Relaxed structures from a DFT study of the reaction N-H* + MoO2Cl2 → N-MoO2Cl* + HCl (first ligand exchange) on GaN(10-10), with one NH2 on each top Ga and one H on each top N

They can include metastable forms and reference structures, such as a clean host or a free molecule. Learned potentials proposed many of the starting structures, and made any amorphous part.

A slab (Cl2Ga48H36MoN60O2), relaxed in r2SCAN+rVV10 with the first 72 atoms held:
149
Lattice="10.8451 0 0 -4.9375 9.0948 0 0 0 30" pbc="T T F"
H 2.153 0.94 6
H 4.947 2.454 6.001
H 7.739 3.969 6
H -0.313 5.485 6.001
H 2.476 7.003 6
H 5.271 8.517 6.001
H 4.32 0.944 6.148
H 7.113 2.458 6.148
H -0.94 3.975 6.149
H 1.854 5.49 6.149
H 4.644 7.007 6.148
H -3.407 8.523 6.148
N 1.445 0.383 6.471
N 4.237 1.899 6.471
N 7.03 3.414 6.471
N -1.023 4.93 6.472
N 1.769 6.446 6.472
N 4.561 7.962 6.471
H 8.385 1.216 7.479
H 0.332 2.733 7.479
H 3.125 4.248 7.479
H 5.918 5.764 7.479
H -2.135 7.279 7.479
H 0.656 8.796 7.479
Ga 1.394 0.711 8.309
Ga 4.186 2.227 8.309
Ga 6.979 3.743 8.309
Ga -1.074 5.258 8.309
Ga 1.718 6.775 8.31
Ga 4.51 8.29 8.309
N 8.537 0.934 8.448
N 0.484 2.45 8.448
N 3.276 3.966 8.448
N 6.068 5.481 8.448
N -1.985 6.997 8.448
N 0.807 8.513 8.448
Ga 6.809 0.778 9.312
N 3.084 0.95 9.274
Ga -1.244 2.294 9.312
N 5.876 2.466 9.274
Ga 1.548 3.81 9.312
N 8.668 3.982 9.274
Ga 4.341 5.326 9.312
N 0.615 5.498 9.275
Ga -3.712 6.841 9.312
N 3.407 7.013 9.274
Ga -0.92 8.357 9.312
N 6.199 8.529 9.274
N 7.122 0.198 11.127
Ga 2.79 1.514 11.105
N -0.93 1.714 11.127
Ga 5.582 3.03 11.106
N 1.862 3.23 11.127
Ga 8.374 4.546 11.106
N 4.654 4.745 11.127
Ga 0.321 6.062 11.106
N -3.399 6.261 11.127
Ga 3.113 7.577 11.106
N -0.607 7.777 11.128
Ga 5.905 9.093 11.105
Ga 5.421 0.001 12.048
N 1.697 0.198 12.031
Ga 8.213 1.517 12.047
N 4.489 1.714 12.031
Ga 0.16 3.033 12.048
N 7.282 3.229 12.032
Ga 2.952 4.549 12.048
N -0.771 4.745 12.031
Ga 5.745 6.064 12.048
N 2.021 6.261 12.031
Ga -2.309 7.58 12.048
N 4.813 7.777 12.031
Ga 1.397 0.761 13.863
N 8.517 0.956 13.877
Ga 4.187 2.273 13.864
N 0.465 2.471 13.876
Ga 6.977 3.787 13.864
N 3.254 3.984 13.872
Ga -1.072 5.306 13.864
N 6.048 5.5 13.876
Ga 1.716 6.822 13.866
N -2.002 7.019 13.877
Ga 4.506 8.338 13.863
N 0.791 8.536 13.877
Ga 6.819 0.757 14.808
N 3.096 0.956 14.786
Ga 9.61 2.273 14.798
N 5.887 2.47 14.789
Ga 1.555 3.791 14.8
N -2.165 3.987 14.782
Ga 4.341 5.302 14.789
N 0.624 5.504 14.793
Ga -3.703 6.819 14.784
N 3.418 7.019 14.789
Ga -0.907 8.34 14.799
N 6.212 8.53 14.78
Ga -0.01 0.029 16.591
N 7.122 0.2 16.636
Ga 2.782 1.542 16.607
N 9.911 1.714 16.627
Ga 5.567 3.038 16.612
N 1.859 3.236 16.621
Ga -2.469 4.548 16.604
N 4.644 4.74 16.614
Ga 0.32 6.081 16.619
N 7.45 6.251 16.625
Ga 3.091 7.597 16.609
N -0.61 7.776 16.626
N 1.704 0.18 17.466
N 4.503 1.678 17.486
N 7.292 3.206 17.474
N -0.755 4.718 17.485
Ga 5.753 6.043 17.504
N 2.044 6.233 17.494
Ga -2.306 7.57 17.542
N 4.831 7.757 17.464
Ga 8.23 1.487 17.605
Ga 0.18 2.989 17.596
Ga 2.958 4.512 17.602
Ga 0.504 9.054 17.619
H 1.524 0.519 18.419
H 4.34 2.05 18.428
H 7.212 3.511 18.448
H 1.813 6.629 18.419
H 4.734 8.036 18.443
H -0.978 4.95 18.456
N 0.586 2.406 19.331
N 3.351 3.835 19.314
N 0.912 8.36 19.311
N 8.31 1.091 19.427
N 5.813 5.555 19.373
N -2.087 7.155 19.389
H 5.468 4.595 19.469
H 2.681 3.107 19.562
H -1.136 6.84 19.57
H -0.128 1.781 19.695
H 1.7 8.905 19.675
H 8.991 0.439 19.8
H 5.097 6.123 19.823
H -2.17 8.029 19.905
H 8.333 1.916 20.018
H 0.644 3.159 20.01
H 0.182 8.428 20.011
H 3.316 4.502 20.078
O 8.206 4.483 20.07
Cl 6.239 8.056 20.778
Mo 7.437 5.8 20.863
O 6.412 5.111 22.006
Cl -1.81 6.643 22.319

A slab (Cl2Ga48H36MoN60O2), relaxed in r2SCAN+rVV10 with the first 72 atoms held:
149
Lattice="10.8451 0 0 -4.9375 9.0948 0 0 0 30" pbc="T T F"
H 2.153 0.94 6
H 4.947 2.454 6.001
H 7.739 3.969 6
H -0.313 5.485 6.001
H 2.476 7.003 6
H 5.271 8.517 6.001
H 4.32 0.944 6.148
H 7.113 2.458 6.148
H -0.94 3.975 6.149
H 1.854 5.49 6.149
H 4.644 7.007 6.148
H -3.407 8.523 6.148
N 1.445 0.383 6.471
N 4.237 1.899 6.471
N 7.03 3.414 6.471
N -1.023 4.93 6.472
N 1.769 6.446 6.472
N 4.561 7.962 6.471
H 8.385 1.216 7.479
H 0.332 2.733 7.479
H 3.125 4.248 7.479
H 5.918 5.764 7.479
H -2.135 7.279 7.479
H 0.656 8.796 7.479
Ga 1.394 0.711 8.309
Ga 4.186 2.227 8.309
Ga 6.979 3.743 8.309
Ga -1.074 5.258 8.309
Ga 1.718 6.775 8.31
Ga 4.51 8.29 8.309
N 8.537 0.934 8.448
N 0.484 2.45 8.448
N 3.276 3.966 8.448
N 6.068 5.481 8.448
N -1.985 6.997 8.448
N 0.807 8.513 8.448
Ga 6.809 0.778 9.312
N 3.084 0.95 9.274
Ga -1.244 2.294 9.312
N 5.876 2.466 9.274
Ga 1.548 3.81 9.312
N 8.668 3.982 9.274
Ga 4.341 5.326 9.312
N 0.615 5.498 9.275
Ga -3.712 6.841 9.312
N 3.407 7.013 9.274
Ga -0.92 8.357 9.312
N 6.199 8.529 9.274
N 7.122 0.198 11.127
Ga 2.79 1.514 11.105
N -0.93 1.714 11.127
Ga 5.582 3.03 11.106
N 1.862 3.23 11.127
Ga 8.374 4.546 11.106
N 4.654 4.745 11.127
Ga 0.321 6.062 11.106
N -3.399 6.261 11.127
Ga 3.113 7.577 11.106
N -0.607 7.777 11.128
Ga 5.905 9.093 11.105
Ga 5.421 0.001 12.048
N 1.697 0.198 12.031
Ga 8.213 1.517 12.047
N 4.489 1.714 12.031
Ga 0.16 3.033 12.048
N 7.282 3.229 12.032
Ga 2.952 4.549 12.048
N -0.771 4.745 12.031
Ga 5.745 6.064 12.048
N 2.021 6.261 12.031
Ga -2.309 7.58 12.048
N 4.813 7.777 12.031
Ga 1.397 0.762 13.861
N 8.517 0.956 13.876
Ga 4.187 2.276 13.865
N 0.465 2.472 13.877
Ga 6.976 3.788 13.866
N 3.255 3.986 13.878
Ga -1.071 5.305 13.865
N 6.047 5.501 13.879
Ga 1.716 6.819 13.865
N -2.002 7.018 13.877
Ga 4.505 8.337 13.861
N 0.792 8.535 13.871
Ga 6.815 0.761 14.801
N 3.095 0.956 14.786
Ga -1.236 2.275 14.795
N 5.885 2.475 14.793
Ga 1.556 3.789 14.808
N 8.678 3.988 14.785
Ga 4.344 5.302 14.801
N 0.625 5.501 14.79
Ga 7.143 6.817 14.785
N 3.418 7.017 14.784
Ga -0.904 8.341 14.791
N 6.213 8.529 14.776
Ga 10.825 0.031 16.581
N 7.114 0.204 16.62
Ga 2.792 1.548 16.606
N -0.933 1.719 16.623
Ga 5.569 3.037 16.624
N 1.86 3.233 16.634
Ga 8.376 4.542 16.61
N 4.658 4.747 16.636
Ga 0.327 6.077 16.616
N 7.451 6.249 16.633
Ga 3.087 7.601 16.601
N -0.598 7.777 16.612
N 1.702 0.18 17.449
N 4.504 1.672 17.495
N 7.295 3.198 17.486
N -0.753 4.719 17.485
Ga 5.75 6.074 17.52
N 2.049 6.228 17.484
Ga -2.291 7.569 17.511
N 4.82 7.774 17.456
Ga 8.238 1.474 17.594
Ga 0.178 2.992 17.606
Ga 2.971 4.51 17.623
Ga 0.509 9.058 17.614
H 1.531 0.418 18.426
H 4.297 2.084 18.42
H 1.808 6.612 18.411
H 4.638 8.106 18.41
H 7.222 3.499 18.462
H -0.962 4.962 18.457
N 8.49 0.829 19.339
N 3.333 3.76 19.303
N 0.942 8.322 19.283
N 0.505 2.639 19.415
N 5.825 5.78 19.431
N -2.063 7.312 19.385
H 2.454 3.351 19.639
H -1.252 6.747 19.617
H 1.863 8.641 19.581
H 9.431 1.006 19.677
H 0.557 1.682 19.744
H 5.866 4.793 19.675
H 4.915 6.097 19.766
H -1.833 8.233 19.757
H 7.891 1.295 20.015
H -0.132 3.121 20.041
H 3.646 4.381 20.039
H 0.313 8.476 20.063
O -4.423 8.243 20.415
Cl 8.281 4.541 20.496
Mo 7.114 6.776 20.964
O 6.047 6.153 22.112
Cl -2.014 7.417 22.381

A slab (Cl2Ga48H36MoN60O2), relaxed in r2SCAN+rVV10 with the first 72 atoms held:
149
Lattice="10.8451 0 0 -4.9375 9.0948 0 0 0 30" pbc="T T F"
H 2.153 0.94 6
H 4.947 2.454 6.001
H 7.739 3.969 6
H -0.313 5.485 6.001
H 2.476 7.003 6
H 5.271 8.517 6.001
H 4.32 0.944 6.148
H 7.113 2.458 6.148
H -0.94 3.975 6.149
H 1.854 5.49 6.149
H 4.644 7.007 6.148
H -3.407 8.523 6.148
N 1.445 0.383 6.471
N 4.237 1.899 6.471
N 7.03 3.414 6.471
N -1.023 4.93 6.472
N 1.769 6.446 6.472
N 4.561 7.962 6.471
H 8.385 1.216 7.479
H 0.332 2.733 7.479
H 3.125 4.248 7.479
H 5.918 5.764 7.479
H -2.135 7.279 7.479
H 0.656 8.796 7.479
Ga 1.394 0.711 8.309
Ga 4.186 2.227 8.309
Ga 6.979 3.743 8.309
Ga -1.074 5.258 8.309
Ga 1.718 6.775 8.31
Ga 4.51 8.29 8.309
N 8.537 0.934 8.448
N 0.484 2.45 8.448
N 3.276 3.966 8.448
N 6.068 5.481 8.448
N -1.985 6.997 8.448
N 0.807 8.513 8.448
Ga 6.809 0.778 9.312
N 3.084 0.95 9.274
Ga -1.244 2.294 9.312
N 5.876 2.466 9.274
Ga 1.548 3.81 9.312
N 8.668 3.982 9.274
Ga 4.341 5.326 9.312
N 0.615 5.498 9.275
Ga -3.712 6.841 9.312
N 3.407 7.013 9.274
Ga -0.92 8.357 9.312
N 6.199 8.529 9.274
N 7.122 0.198 11.127
Ga 2.79 1.514 11.105
N -0.93 1.714 11.127
Ga 5.582 3.03 11.106
N 1.862 3.23 11.127
Ga 8.374 4.546 11.106
N 4.654 4.745 11.127
Ga 0.321 6.062 11.106
N -3.399 6.261 11.127
Ga 3.113 7.577 11.106
N -0.607 7.777 11.128
Ga 5.905 9.093 11.105
Ga 5.421 0.001 12.048
N 1.697 0.198 12.031
Ga 8.213 1.517 12.047
N 4.489 1.714 12.031
Ga 0.16 3.033 12.048
N 7.282 3.229 12.032
Ga 2.952 4.549 12.048
N -0.771 4.745 12.031
Ga 5.745 6.064 12.048
N 2.021 6.261 12.031
Ga -2.309 7.58 12.048
N 4.813 7.777 12.031
Ga 1.397 0.761 13.864
N 8.517 0.956 13.879
Ga 4.186 2.275 13.865
N 0.465 2.472 13.882
Ga 6.977 3.79 13.863
N 3.254 3.986 13.879
Ga -1.072 5.307 13.863
N 6.047 5.501 13.874
Ga 1.718 6.821 13.864
N -2.002 7.019 13.873
Ga 4.508 8.337 13.862
N 0.788 8.534 13.874
Ga 6.813 0.756 14.797
N 3.095 0.959 14.793
Ga 9.609 2.271 14.797
N 5.887 2.471 14.787
Ga 1.559 3.788 14.808
N -2.163 3.983 14.781
Ga 4.347 5.305 14.798
N 0.628 5.5 14.786
Ga 7.14 6.823 14.789
N 3.419 7.02 14.784
Ga -0.912 8.338 14.798
N -4.635 8.537 14.779
Ga -0.002 0.004 16.6
N 7.117 0.2 16.626
Ga 2.793 1.53 16.617
N 9.913 1.704 16.641
Ga 5.57 3.047 16.607
Ga 8.359 4.575 16.593
N 4.642 4.738 16.621
Ga 0.314 6.088 16.604
N 7.435 6.262 16.607
Ga 3.098 7.594 16.605
N -0.609 7.781 16.617
N 1.853 3.221 16.65
N 1.72 0.166 17.472
N 4.516 1.685 17.498
N 7.299 3.213 17.471
N -0.765 4.729 17.472
N 2.037 6.232 17.476
N 4.827 7.748 17.465
Ga 8.218 1.501 17.555
Ga 0.147 3.018 17.567
Ga 2.966 4.519 17.601
Ga 5.754 6.019 17.578
Ga -2.292 7.527 17.58
Ga 0.496 9.049 17.608
H 1.515 0.387 18.448
H 4.33 2.074 18.431
H 7.17 3.58 18.421
H -0.948 5.086 18.418
H 1.848 6.621 18.409
H 4.734 8.04 18.44
N 3.363 3.915 19.342
N 6.117 5.427 19.31
N -1.932 6.908 19.311
N 0.844 8.307 19.296
N 8.319 1.062 19.422
N 0.318 2.631 19.439
H 8.14 0.067 19.559
H 1.163 2.101 19.637
H 5.561 4.636 19.612
H -2.618 6.205 19.585
H 0.091 7.673 19.564
H 7.499 1.506 19.833
H 2.582 3.488 19.824
H 0.454 3.524 19.911
H 3.661 4.67 19.952
H 6.073 6.125 20.044
H -1.981 7.624 20.029
H 0.979 8.939 20.076
Cl 6.007 8.807 20.411
Cl 8.645 3.706 20.845
Mo 9.784 1.681 21.186
O 8.694 0.88 22.195
O 0.192 2.225 22.181

A slab (Cl2Ga48H36MoN60O2), relaxed in r2SCAN+rVV10 with the first 72 atoms held:
149
Lattice="10.8451 0 0 -4.9375 9.0948 0 0 0 30" pbc="T T F"
H 2.153 0.94 6
H 4.947 2.454 6.001
H 7.739 3.969 6
H -0.313 5.485 6.001
H 2.476 7.002 6
H 5.27 8.517 6.001
H 4.32 0.944 6.148
H 7.113 2.458 6.148
H -0.94 3.975 6.149
H 1.854 5.49 6.149
H 4.644 7.007 6.148
H -3.407 8.523 6.148
N 1.445 0.383 6.471
N 4.237 1.899 6.471
N 7.03 3.414 6.471
N -1.023 4.93 6.472
N 1.769 6.446 6.472
N 4.561 7.962 6.471
H 8.385 1.216 7.479
H 0.332 2.733 7.479
H 3.125 4.248 7.479
H 5.918 5.764 7.479
H -2.136 7.279 7.479
H 0.656 8.796 7.479
Ga 1.394 0.711 8.309
Ga 4.186 2.227 8.309
Ga 6.978 3.742 8.309
Ga -1.074 5.258 8.31
Ga 1.718 6.775 8.31
Ga 4.51 8.29 8.309
N 8.537 0.934 8.448
N 0.484 2.45 8.448
N 3.276 3.966 8.448
N 6.068 5.481 8.448
N -1.985 6.997 8.448
N 0.807 8.513 8.448
Ga 6.809 0.778 9.312
N 3.084 0.95 9.274
Ga -1.244 2.294 9.312
N 5.876 2.466 9.274
Ga 1.548 3.81 9.312
N 8.668 3.982 9.274
Ga 4.341 5.326 9.312
N 0.615 5.498 9.275
Ga -3.712 6.842 9.312
N 3.407 7.013 9.274
Ga -0.92 8.357 9.312
N 6.199 8.529 9.274
N 7.122 0.198 11.128
Ga 2.79 1.514 11.105
N -0.93 1.714 11.127
Ga 5.582 3.03 11.106
N 1.862 3.23 11.127
Ga 8.374 4.546 11.106
N 4.654 4.746 11.127
Ga 0.321 6.062 11.106
N -3.399 6.261 11.127
Ga 3.113 7.577 11.106
N -0.607 7.777 11.128
Ga 5.905 9.093 11.105
Ga 5.421 0.001 12.048
N 1.697 0.198 12.031
Ga 8.213 1.517 12.047
N 4.49 1.714 12.031
Ga 0.16 3.033 12.048
N 7.282 3.229 12.032
Ga 2.952 4.549 12.048
N -0.771 4.745 12.031
Ga 5.744 6.064 12.048
N 2.021 6.261 12.031
Ga -2.309 7.58 12.048
N 4.813 7.777 12.031
Ga 1.397 0.761 13.864
N 8.517 0.955 13.878
Ga 4.186 2.275 13.864
N 0.465 2.472 13.882
Ga 6.977 3.79 13.863
N 3.254 3.986 13.879
Ga -1.072 5.306 13.862
N 6.047 5.501 13.874
Ga 1.718 6.82 13.864
N -2.002 7.019 13.873
Ga 4.508 8.337 13.862
N 0.788 8.533 13.874
Ga 6.813 0.756 14.797
N 3.095 0.959 14.792
Ga 9.609 2.271 14.796
N 5.887 2.47 14.787
Ga 1.559 3.788 14.808
N -2.163 3.983 14.78
Ga 4.347 5.305 14.799
N 0.628 5.499 14.785
Ga -3.705 6.822 14.789
N 3.419 7.02 14.785
Ga -0.912 8.338 14.798
N -4.635 8.537 14.779
Ga -0.002 0.003 16.601
N 7.117 0.2 16.626
Ga 2.794 1.53 16.617
N 9.914 1.703 16.641
Ga 5.57 3.046 16.608
N 1.853 3.221 16.649
Ga 8.359 4.575 16.593
N 4.643 4.737 16.622
Ga 0.313 6.087 16.603
N 7.436 6.262 16.608
Ga 3.098 7.593 16.605
N -0.609 7.781 16.617
N 1.721 0.166 17.472
N 4.516 1.684 17.499
N 7.3 3.213 17.471
N -0.765 4.729 17.472
N 2.037 6.231 17.475
N 4.828 7.747 17.466
Ga 8.219 1.5 17.555
Ga 0.147 3.018 17.566
Ga 2.966 4.518 17.601
Ga 5.755 6.018 17.579
Ga -2.292 7.527 17.581
Ga 0.496 9.049 17.608
H 1.515 0.388 18.447
H 4.327 2.072 18.431
H 7.174 3.579 18.421
H -0.948 5.085 18.418
H 1.85 6.619 18.409
H 4.734 8.039 18.441
N 3.358 3.914 19.342
N 6.123 5.431 19.311
N -1.93 6.909 19.311
N 0.848 8.308 19.297
N 8.32 1.063 19.422
N 0.321 2.631 19.439
H 8.138 0.069 19.56
H 1.169 2.106 19.635
H 5.587 4.628 19.619
H -2.618 6.208 19.586
H 0.097 7.671 19.564
H 7.501 1.51 19.833
H 2.566 3.529 19.841
H 0.452 3.525 19.91
H 3.698 4.664 19.935
H 6.071 6.128 20.046
H -1.977 7.625 20.029
H 0.977 8.941 20.077
Cl 6.009 8.806 20.41
Cl 8.65 3.707 20.847
Mo 9.787 1.68 21.186
O 8.698 0.88 22.196
O 0.195 2.223 22.183

A slab (Ga48H36N60), relaxed in r2SCAN+rVV10 with the first 72 atoms held:
144
Lattice="10.8451 0 0 -4.9375 9.0948 0 0 0 30" pbc="T T F"
H 2.153 0.94 6
H 4.947 2.454 6.001
H 7.739 3.969 6
H -0.313 5.485 6.001
H 2.476 7.002 6
H 5.27 8.517 6.001
H 4.32 0.944 6.148
H 7.113 2.458 6.148
H -0.94 3.975 6.149
H 1.854 5.49 6.149
H 4.644 7.007 6.148
H -3.407 8.523 6.148
N 1.445 0.383 6.471
N 4.237 1.899 6.471
N 7.03 3.414 6.471
N -1.023 4.93 6.472
N 1.769 6.446 6.472
N 4.561 7.962 6.471
H 8.385 1.216 7.479
H 0.332 2.733 7.479
H 3.125 4.248 7.479
H 5.918 5.764 7.479
H -2.136 7.279 7.479
H 0.656 8.796 7.479
Ga 1.394 0.711 8.309
Ga 4.186 2.227 8.309
Ga 6.978 3.742 8.309
Ga -1.074 5.258 8.31
Ga 1.718 6.775 8.31
Ga 4.51 8.29 8.309
N 8.537 0.934 8.448
N 0.484 2.45 8.448
N 3.276 3.966 8.448
N 6.068 5.481 8.448
N -1.985 6.997 8.448
N 0.807 8.513 8.448
Ga 6.809 0.778 9.312
N 3.084 0.95 9.274
Ga -1.244 2.294 9.312
N 5.876 2.466 9.274
Ga 1.548 3.81 9.312
N 8.668 3.982 9.274
Ga 4.341 5.326 9.312
N 0.615 5.498 9.275
Ga -3.712 6.842 9.312
N 3.407 7.013 9.274
Ga -0.92 8.357 9.312
N 6.199 8.529 9.274
N 7.122 0.198 11.128
Ga 2.79 1.514 11.105
N -0.93 1.714 11.127
Ga 5.582 3.03 11.106
N 1.862 3.23 11.127
Ga 8.374 4.546 11.106
N 4.654 4.746 11.127
Ga 0.321 6.062 11.106
N -3.399 6.261 11.127
Ga 3.113 7.577 11.106
N -0.607 7.777 11.128
Ga 5.905 9.093 11.105
Ga 5.421 0.001 12.048
N 1.697 0.198 12.031
Ga 8.213 1.517 12.047
N 4.49 1.714 12.031
Ga 0.16 3.033 12.048
N 7.282 3.229 12.032
Ga 2.952 4.549 12.048
N -0.771 4.745 12.031
Ga 5.744 6.064 12.048
N 2.021 6.261 12.031
Ga -2.309 7.58 12.048
N 4.813 7.777 12.031
Ga 1.393 0.759 13.863
N 8.518 0.956 13.875
Ga 4.184 2.275 13.864
N 0.467 2.472 13.877
Ga 6.977 3.79 13.863
N 3.257 3.987 13.88
Ga -1.075 5.305 13.862
N 6.047 5.502 13.877
Ga 1.718 6.822 13.863
N -2.003 7.019 13.876
Ga 4.51 8.338 13.862
N 0.789 8.535 13.876
Ga 6.818 0.759 14.797
N 3.093 0.955 14.789
Ga -1.235 2.273 14.797
N 5.885 2.472 14.788
Ga 1.557 3.788 14.802
N 8.677 3.984 14.779
Ga 4.35 5.305 14.802
N 0.627 5.501 14.779
Ga -3.704 6.821 14.797
N 3.42 7.018 14.784
Ga -0.911 8.338 14.798
N 6.211 8.534 14.784
Ga -0.008 0.014 16.603
N 7.126 0.207 16.623
Ga 2.783 1.524 16.609
N -0.924 1.713 16.622
Ga 5.57 3.044 16.607
N 1.867 3.225 16.636
Ga -2.476 4.565 16.598
N 4.65 4.743 16.637
Ga 0.305 6.081 16.598
N 7.438 6.26 16.622
Ga 3.106 7.602 16.6
N -0.605 7.787 16.623
N 1.718 0.155 17.488
N 4.501 1.687 17.492
N 7.295 3.204 17.479
N -0.753 4.706 17.467
N 2.028 6.248 17.464
N 4.83 7.753 17.485
Ga 8.241 1.488 17.585
Ga 0.179 3.006 17.587
Ga 2.96 4.532 17.583
Ga 5.758 6.033 17.589
Ga -2.276 7.523 17.588
Ga 0.513 9.065 17.59
H 1.499 0.464 18.437
H 4.311 2.051 18.431
H 7.16 3.565 18.426
H -0.977 5.133 18.382
H 1.81 6.588 18.408
H 4.607 8.107 18.422
N 8.6 0.878 19.331
N 0.463 2.361 19.346
N -1.868 6.779 19.251
N 0.891 8.456 19.33
N 3.246 4.013 19.381
N 6.127 5.472 19.354
H 9.548 1.152 19.592
H 1.44 2.322 19.616
H 5.604 4.652 19.639
H 1.842 8.703 19.595
H -2.643 6.423 19.794
H -1.184 7.241 19.834
H 2.352 3.946 19.859
H 3.74 4.752 19.872
H 7.984 1.263 20.04
H -0.007 2.903 20.064
H 5.96 6.175 20.066
H 0.285 8.825 20.055

A slab (ClGa48H35MoN60O2), relaxed in r2SCAN+rVV10 with the first 72 atoms held:
147
Lattice="10.8451 0 0 -4.9375 9.0948 0 0 0 30" pbc="T T F"
H 2.153 0.94 6
H 4.947 2.454 6.001
H 7.739 3.969 6
H -0.313 5.485 6.001
H 2.476 7.003 6
H 5.271 8.517 6.001
H 4.32 0.944 6.148
H 7.113 2.458 6.148
H -0.94 3.975 6.149
H 1.854 5.49 6.149
H 4.644 7.007 6.148
H -3.407 8.523 6.148
N 1.445 0.383 6.471
N 4.237 1.899 6.471
N 7.03 3.414 6.471
N -1.023 4.93 6.472
N 1.769 6.446 6.472
N 4.561 7.962 6.471
H 8.385 1.216 7.479
H 0.332 2.733 7.479
H 3.125 4.248 7.479
H 5.918 5.764 7.479
H -2.135 7.279 7.479
H 0.656 8.796 7.479
Ga 1.394 0.711 8.309
Ga 4.186 2.227 8.309
Ga 6.979 3.743 8.309
Ga -1.074 5.258 8.309
Ga 1.718 6.775 8.31
Ga 4.51 8.29 8.309
N 8.537 0.934 8.448
N 0.484 2.45 8.448
N 3.276 3.966 8.448
N 6.068 5.481 8.448
N -1.985 6.997 8.448
N 0.807 8.513 8.448
Ga 6.809 0.778 9.312
N 3.084 0.95 9.274
Ga -1.244 2.294 9.312
N 5.876 2.466 9.274
Ga 1.548 3.81 9.312
N 8.668 3.982 9.274
Ga 4.341 5.326 9.312
N 0.615 5.498 9.275
Ga -3.712 6.841 9.312
N 3.407 7.013 9.274
Ga -0.92 8.357 9.312
N 6.199 8.529 9.274
N 7.122 0.198 11.127
Ga 2.79 1.514 11.105
N -0.93 1.714 11.127
Ga 5.582 3.03 11.106
N 1.862 3.23 11.127
Ga 8.374 4.546 11.106
N 4.654 4.745 11.127
Ga 0.321 6.062 11.106
N -3.399 6.261 11.127
Ga 3.113 7.577 11.106
N -0.607 7.777 11.128
Ga 5.905 9.093 11.105
Ga 5.421 0.001 12.048
N 1.697 0.198 12.031
Ga 8.213 1.517 12.047
N 4.489 1.714 12.031
Ga 0.16 3.033 12.048
N 7.282 3.229 12.032
Ga 2.952 4.549 12.048
N -0.771 4.745 12.031
Ga 5.745 6.064 12.048
N 2.021 6.261 12.031
Ga -2.309 7.58 12.048
N 4.813 7.777 12.031
Ga 1.397 0.761 13.863
N 8.515 0.952 13.878
Ga 4.187 2.275 13.864
N 0.463 2.471 13.88
Ga 6.975 3.79 13.862
N 3.253 3.985 13.877
Ga -1.073 5.307 13.862
N 6.044 5.502 13.876
Ga 1.718 6.824 13.86
N -2.001 7.02 13.875
Ga 4.509 8.336 13.864
N 0.79 8.538 13.881
Ga 6.819 0.758 14.81
N 3.095 0.96 14.789
Ga 9.607 2.266 14.793
N 5.888 2.47 14.788
Ga 1.557 3.788 14.802
N 8.681 3.98 14.775
Ga 4.342 5.306 14.801
N 0.63 5.502 14.781
Ga 7.139 6.824 14.79
N 3.413 7.021 14.784
Ga -0.912 8.341 14.801
N -4.631 8.539 14.779
Ga 2.789 1.527 16.613
N 9.911 1.698 16.633
Ga 5.566 3.047 16.606
N 1.845 3.218 16.643
Ga 8.356 4.575 16.582
N 4.63 4.731 16.621
Ga 0.317 6.097 16.594
N 7.435 6.26 16.609
Ga 3.099 7.595 16.607
N -0.606 7.788 16.625
Ga 5.908 9.089 16.606
N 7.126 0.211 16.653
N -0.766 4.744 17.446
N 4.823 7.732 17.436
N 1.726 0.163 17.478
N 4.509 1.691 17.495
Ga 0.14 3.029 17.541
N 7.299 3.215 17.479
N 2.034 6.236 17.484
Ga 8.231 1.507 17.583
Ga 2.953 4.511 17.608
Ga 5.75 6.013 17.573
Ga -2.291 7.521 17.591
Ga 0.491 9.062 17.612
H 4.323 2.065 18.434
H 7.12 3.619 18.406
H -0.945 5.111 18.389
H 1.863 6.607 18.425
H 4.763 8.011 18.423
H 1.602 0.428 18.458
N 3.273 3.861 19.338
N 6.088 5.369 19.305
N -1.939 6.867 19.316
N 0.87 8.435 19.345
N 0.114 2.617 19.392
N 8.512 1.161 19.486
H 5.379 4.694 19.584
H -2.667 6.206 19.582
H 0.184 7.732 19.617
H 8.028 0.299 19.746
H 2.601 3.169 19.662
H 8.025 1.898 19.994
H 0.136 3.462 19.965
H 6.069 6.111 20
H -1.969 7.596 20.025
O 5.579 8.535 19.953
H 5.75 0.054 20.065
H 3.32 4.564 20.068
Mo -0.269 1.084 20.495
Cl 2.029 0.931 21.136
O 9.842 1.399 21.985
